Relaxed structures: amorphous SiO2/HfO2 with an oxide layer of 50% Nb and 50% Pa

Each slab has the added oxide between SiO2 below and HfO2 above. Learned potentials melted, quenched and relaxed it. DFT then relaxed only its middle, for up to 12 steps.

A slab (Hf24Nb4O116Pa4Si24), relaxed in r2SCAN:
172
Lattice="10.5 0 0 0 10.5 0 0 0 30" pbc="T T F"
O 3.533 9.895 5.322
O 1.272 0.677 5.411
O 3.287 2.171 5.378
O 3.229 7.18 5.671
O 9.991 2.781 5.765
Si 2.821 0.724 5.925
O 2.45 4.68 5.889
O 9.232 0.253 6.114
O 5.011 3.895 6.066
Si 0.002 1.269 6.172
O 7.404 2.807 6.221
Si 3.462 3.5 6.285
Si 3.416 8.642 6.353
Si 2.376 6.126 6.583
Si 8.826 3.444 6.693
O 0.836 6.633 6.745
O 8.62 5.064 6.792
Si 6.089 3.212 7.069
O 1.993 8.897 7.149
O 7.237 9.408 7.24
O 4.726 8.61 7.286
Si 8.752 9.887 7.414
O 3.221 0.674 7.531
O 6.768 6.92 7.485
O 9.786 8.64 7.586
O 0.48 1.343 7.732
Si 0.744 7.982 7.675
O 5.498 1.942 7.891
O 3.233 3.182 7.884
Si 7.53 5.58 7.907
Si 6.188 8.374 7.904
O 6.457 4.384 8.12
O 3.021 6.167 8.098
O 9.069 2.975 8.235
Si 3.953 1.817 8.433
O 8.807 0.345 8.733
Si 9.789 1.639 8.792
O 1.134 7.63 9.193
O 8.203 5.758 9.371
Si 2.551 6.902 9.508
O 6.14 8.441 9.543
O 3.969 1.538 9.973
O 3.676 7.945 9.982
O 10.409 1.887 10.232
Si 5.019 8.43 10.733
Si 8.256 5.114 10.847
O 2.194 6.077 10.871
O 9.673 4.333 11.039
O 7.105 4.032 11.23
O 4.85 9.919 11.306
Si 4.566 0.996 11.373
Si 10.046 2.817 11.5
O 5.958 1.74 11.724
O 10.467 7.46 11.714
O 8.106 6.359 11.885
O 5.307 7.489 12.044
O 8.689 2.16 12.146
Si 1.327 6.661 12.117
Si 7.15 2.731 12.225
O 3.279 1.287 12.306
O 0.893 2.815 12.391
Si 9.118 7.386 12.608
O 0.846 5.384 12.975
O 8.512 8.833 12.959
O 2.113 7.701 13.104
O 5.409 5.197 13.481
Si 5.423 6.8 13.509
Nb 2.35 2.361 13.564
O 6.909 3.031 13.788
O 9.461 6.757 14.115
Si 10.475 5.498 14.34
O 3.447 9.874 14.442
O 4.233 1.995 14.482
O 6.595 7.449 14.472
O 6.397 0.109 14.606
O 1.273 1.494 14.643
O 2.81 4.052 14.55
O 4.189 7.084 14.626
O 9.766 4.078 14.666
Nb 2.621 8.354 14.844
Pa 7.876 9.317 14.947
Pa 5.375 3.684 15.065
O 9.477 0.397 15.364
O 1.135 5.972 15.428
O 1.036 8.955 15.68
Nb 10.082 2.438 15.817
Si 2.082 4.699 15.897
Pa 4.736 0.4 16.071
O 6.167 5.258 16.33
O 1.017 3.633 16.436
O 5.802 2.159 16.453
O 6.246 9.017 16.583
Pa 5.397 7.104 16.69
O 3.543 8.461 16.727
O 8.622 2.397 16.849
O 8.955 8.841 16.846
O 3.219 1.387 16.941
O 3.271 5.195 16.869
Nb 0.062 10.071 16.913
O 0.504 1.363 17.162
O 1.453 9.797 18.31
O 6.977 6.97 18.471
O 7.105 0.051 18.69
O 4.399 6.933 18.695
O 4.256 10.397 18.738
O 9.553 10.436 18.697
O 1.899 3.484 18.823
O 4.374 3.476 18.781
O 7.12 3.564 18.782
O 1.867 6.901 18.755
O 9.499 6.932 18.833
Hf 3.128 1.85 18.908
O 9.604 3.609 18.872
Hf 8.248 8.711 18.944
Hf 8.238 1.836 18.977
Hf 2.991 8.611 18.974
Hf 2.992 5.166 19.058
Hf 8.317 5.225 19.163
O 1.574 1.488 20.222
Hf 5.685 10.497 20.215
Hf 0.469 3.395 20.272
Hf 5.711 3.492 20.267
Hf 0.445 6.934 20.272
Hf 5.688 6.99 20.298
Hf 0.404 10.356 20.265
O 6.802 8.7 20.402
O 6.81 1.748 20.476
O 1.532 5.193 20.547
O 6.841 5.314 20.549
O 1.593 8.706 20.547
O 4.301 1.703 20.668
O 9.532 1.681 20.657
O 4.285 5.255 20.689
O 4.27 8.648 20.669
O 9.486 8.739 20.66
O 9.525 5.241 20.782
O 0.172 3.453 22.386
O 5.42 3.458 22.37
O 0.172 6.955 22.387
O 5.421 6.96 22.366
O 0.17 10.451 22.384
O 5.419 10.461 22.369
O 2.894 3.458 22.568
O 8.146 3.461 22.575
O 2.891 6.958 22.563
O 8.148 6.963 22.575
O 2.892 10.455 22.565
O 8.144 10.464 22.576
Hf 4.01 8.708 22.848
Hf 4.011 1.707 22.851
Hf 9.262 1.711 22.87
Hf 4.01 5.21 22.85
Hf 9.263 5.211 22.871
Hf 9.262 8.713 22.869
Hf 1.431 3.454 23.965
Hf 6.672 3.462 23.958
Hf 1.43 6.956 23.965
Hf 6.672 6.962 23.955
Hf 1.43 10.454 23.963
Hf 6.671 10.463 23.958
O 0.139 1.705 24.339
O 5.381 1.714 24.326
O 0.135 5.203 24.344
O 5.379 5.215 24.325
O 0.135 8.711 24.342
O 5.38 8.712 24.322
O 2.582 1.704 24.383
O 7.822 1.714 24.393
O 2.578 5.209 24.383
O 7.82 5.213 24.388
O 2.579 8.702 24.383
O 7.819 8.714 24.389

A slab (Hf24Nb4O116Pa4Si24), relaxed in r2SCAN:
172
Lattice="10.5 0 0 0 10.5 0 0 0 30" pbc="T T F"
O 6.418 1.572 5.443
O 4.098 6.416 5.444
O 6.151 4.342 5.468
O 1.29 6.825 5.488
O 8.534 3.008 5.616
O 9.166 7.465 5.588
O 7.341 9.453 5.749
O 0.769 2.7 6.014
Si 6.956 3.012 6.012
O 6.619 6.899 6.02
O 4.811 10.078 6.008
O 10.021 4.987 6.077
Si 5.498 5.743 6.076
Si 6.309 0.128 6.202
Si 10.364 6.546 6.218
Si 2.75 7.057 6.183
Si 7.791 7.989 6.303
Si 9.867 3.431 6.423
O 2.774 8.665 6.414
O 2.642 0.963 6.473
Si 3.431 10.082 6.836
Si 2.055 2.389 6.971
O 3.116 3.634 6.991
O 6.863 2.955 7.645
O 5.06 5.32 7.582
O 2.64 6.227 7.577
O 6.517 0.387 7.787
O 10.346 6.828 7.829
Si 3.524 4.917 7.935
O 8.091 8.083 7.91
O 9.66 3.035 7.998
O 3.594 10.123 8.443
O 1.585 2.335 8.529
Si 6.589 1.735 8.672
Si 9.029 7.041 8.749
O 8.13 5.674 8.923
Si 0.216 2.941 9.226
O 5.207 1.812 9.497
O 3.399 4.447 9.452
O 7.784 1.465 9.737
Si 3.243 9.645 9.919
O 0.18 4.365 10.048
O 1.626 9.682 9.962
O 5.998 4.312 10.145
Si 7.159 5.441 10.187
O 9.319 7.532 10.284
O 3.965 8.224 10.269
O 10.222 1.954 10.383
O 6.354 6.846 10.395
Si 4.452 4.362 10.674
Si 8.913 1.123 10.835
O 9.61 10.148 10.857
O 3.669 0.295 11.008
Si 4.744 1.524 11.026
Si 4.946 7.226 11.131
Si 0.66 9.852 11.247
O 8.223 4.883 11.284
Si 9.844 4.716 11.417
O 4.18 2.988 11.508
O 4.24 5.769 11.454
O 5.889 0.898 11.942
Si 9.839 7.557 11.877
O 0.724 8.402 11.942
O 10.39 6.059 12.096
O 8.353 1.405 12.322
O 1.289 0.322 12.389
O 5.293 7.885 12.523
O 10.076 3.633 12.584
Si 6.977 1.071 13.136
O 8.966 8.11 13.121
Nb 2.632 10.44 13.712
O 3.599 1.458 13.928
O 7.149 10.209 14.017
O 6.414 2.251 14.081
Si 10.107 3.973 14.153
Hf 5.034 7.329 14.396
O 3.821 9.003 14.356
O 1.017 4.782 14.457
O 3.865 5.706 14.467
O 9.878 2.526 14.835
O 8.98 4.948 14.826
O 6.946 7.331 14.857
Pa 8.3 8.804 15.152
O 1.788 10.237 15.249
Nb 2.359 5.479 15.537
Pa 4.872 2.323 15.595
O 2.009 7.381 15.945
O 9.106 0.139 16.041
O 2.846 3.604 16.149
O 5.544 4.023 16.323
O 9.633 7.192 16.361
O 4.705 7.567 16.417
Hf 3.312 9.1 16.469
O 4.28 0.366 16.557
Nb 9.437 1.92 16.59
O 6.59 1.474 16.73
Nb 8.88 5.221 16.724
O 0.752 1.52 17.044
O 10.388 3.883 16.985
O 8.042 3.492 17.136
O 6.976 8.966 17.176
O 1.805 5.489 17.432
O 7.225 5.88 17.355
Hf 1.663 3.374 17.781
O 1.802 9.327 17.813
Pa 0.721 7.404 17.973
Hf 6.044 7.375 18.123
Pa 5.936 0.302 18.293
O 4.502 2.491 18.316
Hf 6.171 3.844 18.283
O 9.785 5.809 18.484
O 4.501 8.962 18.466
O 9.37 1.656 18.582
O 9.866 9.076 18.613
O 5.008 5.605 18.681
Hf 0.577 0.294 18.919
O 1.859 1.847 19.228
O 6.745 2.054 19.372
O 2.307 7.213 19.539
O 2.446 4.152 19.55
O 7.499 7.296 19.676
O 7.479 4.289 19.811
O 7.016 9.967 19.83
Hf 3.57 2.32 20.145
Hf 8.535 2.361 20.242
Hf 3.63 5.663 20.156
Hf 8.785 5.696 20.247
Hf 3.346 9.026 20.207
Hf 8.666 8.981 20.238
O 1.674 9.983 20.322
O 4.392 0.415 20.448
O 9.661 0.405 20.662
O 4.701 3.91 20.745
O 9.823 3.884 20.709
O 4.612 7.419 20.747
O 9.922 7.377 20.742
O 3.435 2.133 22.342
O 8.685 2.133 22.345
O 3.435 5.635 22.343
O 8.685 5.634 22.345
O 3.436 9.133 22.342
O 8.685 9.131 22.344
O 0.712 2.13 22.545
O 5.964 2.132 22.54
O 0.713 5.63 22.543
O 5.964 5.631 22.539
O 0.713 9.13 22.542
O 5.963 9.133 22.539
Hf 4.852 0.383 22.827
Hf 10.102 0.378 22.829
Hf 4.852 3.883 22.826
Hf 10.101 3.879 22.831
Hf 4.851 7.382 22.825
Hf 10.1 7.379 22.83
Hf 2.188 2.13 23.93
Hf 7.437 2.131 23.93
Hf 2.188 5.629 23.93
Hf 7.438 5.631 23.93
Hf 2.189 9.128 23.929
Hf 7.436 9.131 23.929
O 3.485 0.381 24.299
O 8.734 0.38 24.302
O 3.483 3.882 24.298
O 8.733 3.883 24.303
O 3.485 7.382 24.301
O 8.734 7.382 24.304
O 1.043 0.379 24.355
O 6.292 0.383 24.352
O 1.043 3.88 24.358
O 6.292 3.883 24.353
O 1.044 7.38 24.355
O 6.293 7.382 24.351

A slab (Hf24Nb4O116Pa4Si24), relaxed in r2SCAN:
172
Lattice="10.5 0 0 0 10.5 0 0 0 30" pbc="T T F"
O 5.259 4.156 5.441
O 2.559 4.74 5.372
O 4.433 6.752 5.385
O 10.474 4.151 5.708
Si 4.066 5.213 5.819
O 2.59 8.597 5.818
O 5.955 1.586 5.926
O 5.133 9.379 5.881
O 7.864 3.404 6.119
O 10.284 9.016 6.096
Si 4.122 8.143 6.224
Si 6.244 3.152 6.306
Si 1.242 4.993 6.323
O 0.971 6.608 6.354
O 7.634 10.082 6.383
Si 6.064 0.06 6.54
Si 1.165 8.214 6.526
Si 9.262 3.897 6.783
Si 8.955 9.348 7.022
O 3.843 5.244 7.418
O 9.126 5.378 7.425
O 8.441 7.936 7.596
O 4.256 7.725 7.823
O 5.896 3.523 7.851
O 1.379 4.453 7.875
O 5.434 0.229 8.039
O 9.848 2.943 7.998
O 1.408 8.662 8.059
O 6.817 6.023 8.199
O 9.446 10.3 8.236
Si 8.358 6.497 8.275
Si 3.867 6.323 8.612
Si 6.134 4.733 8.913
Si 0.545 3.571 8.972
O 2.492 6.564 9.351
Si 5.946 0.609 9.514
O 7.511 1.075 9.471
Si 1.773 8 9.512
O 4.876 5.55 9.601
Si 8.869 0.206 9.707
O 8.713 6.538 9.826
O 1.349 2.572 9.899
O 0.049 4.738 9.986
O 5.051 1.863 10.094
O 6.676 3.923 10.254
O 2.815 8.982 10.271
O 0.492 7.505 10.388
O 5.949 9.711 10.386
O 9.944 1.024 10.557
Si 10.088 6.158 10.566
O 8.475 9.434 10.661
Si 0.8 1.67 11.145
Si 5.657 2.997 11.152
O 2.019 0.674 11.322
Si 7.081 9.137 11.449
Si 2.817 9.851 11.642
O 4.747 4.064 12.018
O 9.785 5.819 12.113
O 7.063 7.668 12.115
O 6.169 1.949 12.284
O 4.226 10.339 12.273
O 0.525 2.304 12.597
O 1.925 8.935 12.623
O 6.807 10.041 12.805
Si 5.557 0.562 12.904
O 3.646 6.156 13.439
Si 4.602 4.804 13.462
Nb 10.009 5.515 13.929
O 0.447 7.234 14.082
Hf 7.052 7.464 14.122
Si 1.329 8.555 14.054
O 9.302 3.698 14.193
O 5.985 5.409 14.183
O 5.146 0.929 14.413
O 5.203 8.074 14.503
O 4.051 3.735 14.56
Pa 0.181 2.302 14.744
O 1.128 4.574 14.676
O 8.484 6.113 14.674
Si 3.88 7.208 14.701
O 8.459 8.77 14.744
O 0.668 9.855 14.784
O 2.659 8.263 14.962
O 8.919 0.986 15.134
O 2.256 1.528 15.172
Nb 4.268 2.017 15.664
O 3.888 6.198 16.018
Nb 9.287 9.863 15.974
O 5.882 2.854 16.408
Pa 5.882 5.088 16.52
O 6.751 6.987 16.49
Hf 1.978 10.375 16.578
Pa 1.927 4.913 16.694
O 3.886 0.652 16.834
O 0.233 0.914 16.823
O 0.37 3.372 16.834
O 3.312 3.305 17.111
O 0.455 6.197 17.12
O 0.307 8.963 17.101
O 8.09 9.384 17.362
O 2.98 8.727 17.493
O 7.547 4.54 17.598
Hf 7.064 7.964 18.364
Hf 0.21 2.224 18.511
O 2.664 6.062 18.52
O 1.982 0.868 18.619
O 8.83 1.268 18.616
O 5.364 6.577 18.618
Hf 0.24 7.656 18.562
O 5.354 9.079 18.587
O 5.27 3.96 18.661
Pa 7.203 2.737 18.754
O 8.831 6.954 18.836
O 5.406 1.432 18.871
Nb 3.738 7.921 18.918
Hf 3.644 2.582 19.122
O 1.683 3.571 19.186
O 9.388 3.681 19.3
O 1.869 8.186 19.679
O 10.335 9.309 19.871
O 7.311 9.312 20.064
Hf 8.787 5.387 20.19
Hf 5.493 10.414 20.183
Hf 8.87 0.063 20.269
Hf 2.129 5.229 20.279
Hf 5.425 5.285 20.256
Hf 1.826 10.199 20.295
O 7.118 4.063 20.425
O 3.768 9.299 20.396
O 0.224 6.129 20.515
O 0.215 1.249 20.647
O 3.75 3.992 20.586
O 3.575 1.255 20.707
O 7.177 1.327 20.713
O 3.746 6.566 20.733
O 7.083 6.552 20.698
O 1.924 0.114 22.357
O 5.422 0.115 22.357
O 8.925 0.114 22.358
O 1.922 5.365 22.356
O 5.423 5.365 22.356
O 8.925 5.365 22.355
O 1.923 2.64 22.549
O 8.921 2.64 22.549
O 1.922 7.892 22.547
O 8.923 7.891 22.549
O 5.423 2.64 22.552
O 5.423 7.891 22.551
Hf 0.171 1.525 22.839
Hf 3.672 1.525 22.84
Hf 7.172 1.526 22.84
Hf 0.172 6.775 22.838
Hf 3.672 6.776 22.838
Hf 7.172 6.776 22.838
Hf 1.923 4.111 23.939
Hf 5.423 4.112 23.939
Hf 8.923 4.112 23.939
Hf 1.923 9.361 23.94
Hf 5.424 9.362 23.941
Hf 8.924 9.361 23.941
O 0.174 0.156 24.314
O 3.673 0.155 24.315
O 7.173 0.154 24.314
O 0.172 5.406 24.312
O 3.672 5.405 24.312
O 7.175 5.405 24.312
O 0.172 2.964 24.362
O 3.673 2.964 24.365
O 7.172 2.963 24.367
O 0.173 8.213 24.363
O 3.672 8.213 24.364
O 7.173 8.213 24.366

A slab (Hf24Nb4O116Pa4Si24), relaxed in r2SCAN:
172
Lattice="10.5 0 0 0 10.5 0 0 0 30" pbc="T T F"
O 8.712 0.802 5.394
O 0.924 1.578 5.509
O 3.072 6.178 5.55
O 3.571 0.845 5.561
O 9.361 3.34 5.636
O 2.744 3.464 5.65
O 8.337 8.736 5.835
O 6.132 10.405 5.792
Si 9.87 1.815 5.973
O 0.664 5.128 5.957
O 8.807 6.131 6.045
O 4.128 8.732 6.02
Si 2.43 1.911 6.078
Si 7.721 10.218 6.137
Si 2.249 4.91 6.198
Si 4.583 10.281 6.319
Si 9.651 4.77 6.38
Si 3.612 7.319 6.606
Si 8.448 7.494 6.876
O 4.711 6.505 7.484
O 9.931 1.533 7.577
O 7.008 7.413 7.57
O 2.352 7.602 7.616
O 2.51 1.845 7.705
O 7.852 10.403 7.75
O 2.392 4.998 7.823
O 4.439 0.126 7.922
O 9.295 4.494 7.952
O 7.606 2.42 8.246
O 9.434 7.773 8.154
O 6.715 4.896 8.334
Si 6.062 6.389 8.345
Si 8.604 1.15 8.431
Si 3.667 1.329 8.724
Si 7.96 3.932 8.705
Si 2.115 6.365 8.655
O 4.771 2.489 9.1
O 0.677 6.347 9.327
Si 10.05 7.465 9.564
O 5.765 6.99 9.815
O 3.143 6.446 9.921
O 3.066 0.607 10.049
O 8.958 0.854 9.96
O 8.282 3.981 10.29
O 0.079 8.803 10.295
Si 4.461 3.233 10.583
O 5.027 4.721 10.579
Si 4.59 6.268 10.648
O 9.015 7.006 10.74
O 2.868 3.315 10.944
O 0.339 4.058 11.039
Si 9.313 3.837 11.519
O 2.648 8.811 11.528
Si 3.015 10.387 11.503
Si 8.796 0.883 11.559
O 5.228 2.509 11.823
O 7.234 0.541 11.932
Si 1.714 3.972 11.892
Nb 9.696 8.335 12.014
O 9.16 2.335 12.125
O 4.418 6.843 12.138
O 4.439 0.023 12.249
O 9.628 10.233 12.289
O 1.921 0.652 12.409
O 2.163 5.417 12.457
O 8.982 4.835 12.741
Nb 2.608 7.274 12.678
O 0.627 7.565 12.809
Nb 5.827 1.12 12.969
O 1.382 3.071 13.205
O 8.216 7.971 13.223
Si 1.712 1.562 13.714
Si 8.432 4.925 14.242
O 6.804 5.043 14.181
O 6.685 2.126 14.332
O 2.835 7.687 14.44
O 5.646 10.212 14.495
O 0.531 0.925 14.629
O 3.038 1.755 14.646
Si 8.568 7.763 14.787
O 8.99 6.22 15.026
O 8.889 3.652 15.156
O 9.858 8.674 15.151
O 4.671 3.796 15.254
Si 5.748 5.009 15.397
O 4.93 6.367 15.617
O 7.345 8.205 15.746
O 8.123 0.27 15.807
Nb 6.332 9.794 16.094
Pa 7.714 2.344 16.259
Pa 10.426 10.286 16.307
Pa 3.167 2.982 16.424
O 2.573 5.101 16.359
Pa 3.204 7.125 16.545
O 6.568 4.582 16.749
O 5.873 1.239 16.831
O 1.827 1.502 17.028
O 1.557 8.587 16.963
O 4.992 8.729 16.976
O 9.665 1.506 17.337
O 9.583 9.455 18.213
O 4.569 3.127 18.445
O 6.972 10.041 18.423
O 7.184 2.941 18.546
O 1.984 3.519 18.541
O 4.536 6.567 18.491
O 1.982 6.623 18.593
O 9.933 6.641 18.721
O 7.043 6.694 18.68
Hf 0.758 1.828 18.805
O 9.941 3.469 18.832
Hf 6.087 4.888 18.782
Hf 0.741 8.336 18.914
Hf 5.829 1.274 18.989
Hf 5.846 8.356 18.966
O 4.434 10.217 18.983
O 1.342 10.332 19.006
Hf 0.687 5.06 19.177
Hf 8.589 10.058 20.001
Hf 8.509 3.021 20.19
Hf 3.378 3.307 20.18
O 7.48 4.824 20.249
Hf 3.356 6.668 20.213
Hf 8.52 6.688 20.173
O 7.378 1.238 20.343
Hf 2.98 10.338 20.276
O 9.9 1.367 20.45
O 2.126 1.717 20.382
O 2.23 8.409 20.366
O 7.419 8.469 20.385
O 4.775 4.922 20.523
O 2.171 4.993 20.585
O 4.775 8.191 20.646
O 9.958 8.478 20.624
O 4.669 1.625 20.656
O 9.95 5.066 20.744
O 3.553 3.187 22.295
O 8.808 3.205 22.294
O 3.559 6.676 22.301
O 8.811 6.705 22.293
O 3.552 10.2 22.304
O 8.805 10.194 22.302
O 0.83 3.198 22.496
O 6.082 3.196 22.482
O 0.838 6.699 22.493
O 6.084 6.692 22.484
O 0.831 10.196 22.509
O 6.077 10.197 22.498
Hf 4.961 1.448 22.785
Hf 10.219 1.448 22.787
Hf 4.962 4.943 22.779
Hf 10.218 4.951 22.78
Hf 4.97 8.442 22.782
Hf 10.218 8.446 22.792
Hf 2.302 3.194 23.884
Hf 7.546 3.2 23.875
Hf 2.301 6.69 23.886
Hf 7.552 6.696 23.875
Hf 2.303 10.194 23.892
Hf 7.55 10.198 23.883
O 8.838 1.454 24.249
O 8.839 4.955 24.246
O 3.594 8.438 24.249
O 1.151 1.449 24.317
O 3.592 1.447 24.261
O 6.399 1.453 24.308
O 1.149 4.948 24.313
O 3.592 4.934 24.255
O 6.397 4.947 24.304
O 1.153 8.44 24.322
O 6.403 8.444 24.306
O 8.841 8.447 24.258

A slab (Hf24Nb4O116Pa4Si24), relaxed in r2SCAN:
172
Lattice="10.5 0 0 0 10.5 0 0 0 30" pbc="T T F"
O 4.519 5.859 5.346
O 4.384 8.617 5.447
O 6.736 7.377 5.485
O 4.951 3.143 5.68
O 8.844 5.83 5.823
O 5.227 0.574 5.882
Si 5.155 7.275 5.869
O 8.979 3.137 6.022
O 2.621 10.382 6.135
O 0.638 4.596 6.279
Si 4.517 4.554 6.337
Si 8.043 7.101 6.42
Si 4.161 9.939 6.354
O 8.569 0.456 6.528
Si 9.541 4.578 6.539
O 9.036 8.365 6.481
O 1.422 2.11 6.59
Si 5.426 1.963 6.697
Si 8.461 1.982 7.044
O 3.075 4.313 7.03
Si 1.624 3.633 7.144
Si 1.598 0.597 7.17
O 6.899 2.22 7.263
Si 9.264 9.726 7.318
O 5.689 4.797 7.444
O 0.322 10.137 7.363
O 5.017 7.252 7.495
O 7.51 6.721 7.917
O 4.37 9.854 7.993
O 4.508 1.939 8.051
O 9.303 4.631 8.172
Si 6.006 6.187 8.216
O 9.339 2.092 8.425
O 2.257 0.732 8.649
O 1.1 3.578 8.697
Si 3.866 0.668 8.835
O 8.564 9.489 8.786
Si 10.008 3.449 9.057
O 5.551 6.095 9.748
O 5.352 3.523 10.308
Si 8.956 9.022 10.296
O 4.25 0.897 10.383
O 0.055 8.713 10.401
O 9.961 3.421 10.662
O 8.209 7.642 10.719
Si 5.878 4.949 10.837
O 7.5 5.089 11.048
Si 4.994 2.173 11.152
O 2.56 9.055 11.227
O 8.434 10.207 11.28
O 6.462 1.551 11.416
Si 1.101 8.428 11.621
Si 8.157 6.415 11.756
O 5.99 9.477 11.934
Si 7.088 0.195 12.041
O 1.432 6.865 12.012
Si 10.478 3.098 12.171
O 5.208 5.325 12.268
Nb 4.102 9.305 12.348
O 1.034 1.895 12.409
O 4.043 2.649 12.36
O 9.562 6.056 12.398
O 0.88 4.346 12.79
O 0.371 9.025 12.929
Si 0.543 5.924 12.998
O 7.227 6.737 13.049
O 9.154 2.876 13.07
O 3.935 0.356 13.214
O 7.433 0.7 13.542
Si 6.189 5.606 13.544
O 3.682 8.336 13.803
Pa 2.583 2.208 13.907
O 6.833 4.184 14.026
O 3.142 4.353 14.37
Nb 7.954 2.705 14.546
O 0.625 6.379 14.566
O 1.901 10.439 14.634
O 5.358 6.271 14.758
O 8.587 8.888 14.857
Pa 0.076 9.514 14.972
O 5.712 9.526 15.061
O 9.243 0.924 15.324
O 1.185 2.518 15.422
Hf 3.771 9.915 15.374
Nb 7.351 10.234 15.389
Nb 3.942 5.37 15.599
O 3.908 1.461 15.674
O 6.681 1.767 15.759
O 8.895 3.458 15.87
Si 0.963 6.454 16.209
O 2.614 6.501 16.296
O 4.827 4.158 16.603
O 0.42 7.933 16.646
O 0.557 10.468 16.898
Pa 10.334 2.03 17.012
O 0.488 5.212 17.094
Hf 5.162 2.232 17.22
O 3.615 9.439 17.172
O 7.493 10.056 17.185
O 1.144 2.689 18.545
O 6.555 2.873 18.54
O 5.302 0.621 18.589
O 9.503 0.673 18.71
Hf 0.483 9.337 18.68
O 4 3.023 18.806
O 9.173 3.34 18.787
O 9.024 5.802 18.946
O 2.133 8.15 18.896
O 9.015 8.603 18.916
O 5.625 8.455 19.009
O 1.969 0.217 19.149
Hf 0.33 4.686 19.09
Hf 7.221 9.696 19.139
O 2.411 5.147 19.234
O 5.398 5.276 19.198
Hf 3.759 9.726 19.17
Hf 7.418 4.585 19.297
Si 3.91 4.6 19.707
Hf 5.497 2.021 20.304
O 7.2 0.771 20.422
Hf 2.075 1.876 20.384
Pa 9.211 1.839 20.461
Hf 2.145 7.056 20.548
Hf 5.588 7.12 20.546
Hf 9.101 7.263 20.452
O 0.366 6.091 20.577
O 3.877 0.856 20.657
O 7.325 6.091 20.717
O 0.351 8.601 20.783
O 0.429 3.429 20.881
O 7.343 3.39 20.922
O 3.896 6.003 20.857
O 3.835 8.559 20.901
O 7.38 8.602 20.929
O 0.423 0.895 20.999
O 3.938 3.51 21.002
O 2.125 2.27 22.602
O 5.617 2.268 22.604
O 9.112 2.268 22.604
O 2.122 7.526 22.578
O 5.615 7.522 22.582
O 9.114 7.523 22.578
O 2.122 4.797 22.787
O 5.617 4.794 22.798
O 9.118 4.794 22.793
O 2.124 10.053 22.776
O 5.627 10.051 22.779
O 9.122 10.052 22.776
Hf 0.37 3.682 23.085
Hf 3.869 3.679 23.09
Hf 7.367 3.68 23.091
Hf 0.372 8.937 23.056
Hf 3.873 8.934 23.057
Hf 7.372 8.933 23.06
Hf 2.125 1.012 24.18
Hf 5.624 1.012 24.183
Hf 9.122 1.012 24.181
Hf 2.121 6.275 24.166
Hf 5.617 6.275 24.173
Hf 9.119 6.274 24.169
O 0.369 7.566 24.528
O 3.867 7.566 24.535
O 7.367 7.567 24.536
O 0.371 2.308 24.555
O 3.871 2.307 24.564
O 7.367 2.309 24.565
O 0.371 5.127 24.602
O 3.866 5.124 24.61
O 7.369 5.127 24.608
O 0.374 10.364 24.594
O 3.875 10.363 24.594
O 7.376 10.364 24.599
